Relaxed structures: PdNiF6

In PdNiF6, every F atom was replaced by Cl or Br. Each began in the structure of PdNiF6, and the atoms and the lattice relaxed within its symmetry.

PdNiF6 (R-3), spin-polarized, relaxed in PBE0 (VASP):
{"group": "R-3", "cell": {"a": 5.001, "c": 13.507}, "sites": [["F", "18f", 0.0103, 0.6417, 0.2483], ["Ni", "3a", 0, 0, 0], ["Pd", "3b", 0, 0, 0.5]]}

PdNiCl6 (R-3), spin-polarized, not the ground state, relaxed in PBEsol (our DFT code):
{"group": "R-3", "cell": {"a": 5.848, "c": 15.911}, "sites": [["Cl", "18f", 0.0019, 0.3444, 0.7487], ["Ni", "3a", 0, 0, 0], ["Pd", "3b", 0, 0, 0.5]]}

PdNiCl6 (R-3), spin-polarized, not the ground state, relaxed in PBE0 (VASP):
{"group": "R-3", "cell": {"a": 5.975, "c": 16.114}, "sites": [["Cl", "18f", 0.0061, 0.3225, 0.5826], ["Ni", "3a", 0, 0, 0], ["Pd", "3b", 0, 0, 0.5]]}

PdNiBr6 (R-3), spin-polarized, not the ground state, relaxed in PBEsol (our DFT code) (doubtful):
{"group": "R-3", "cell": {"a": 6.18, "c": 16.9}, "sites": [["Br", "18f", 0.0035, 0.6778, 0.0815], ["Ni", "3a", 0, 0, 0], ["Pd", "3b", 0, 0, 0.5]]}
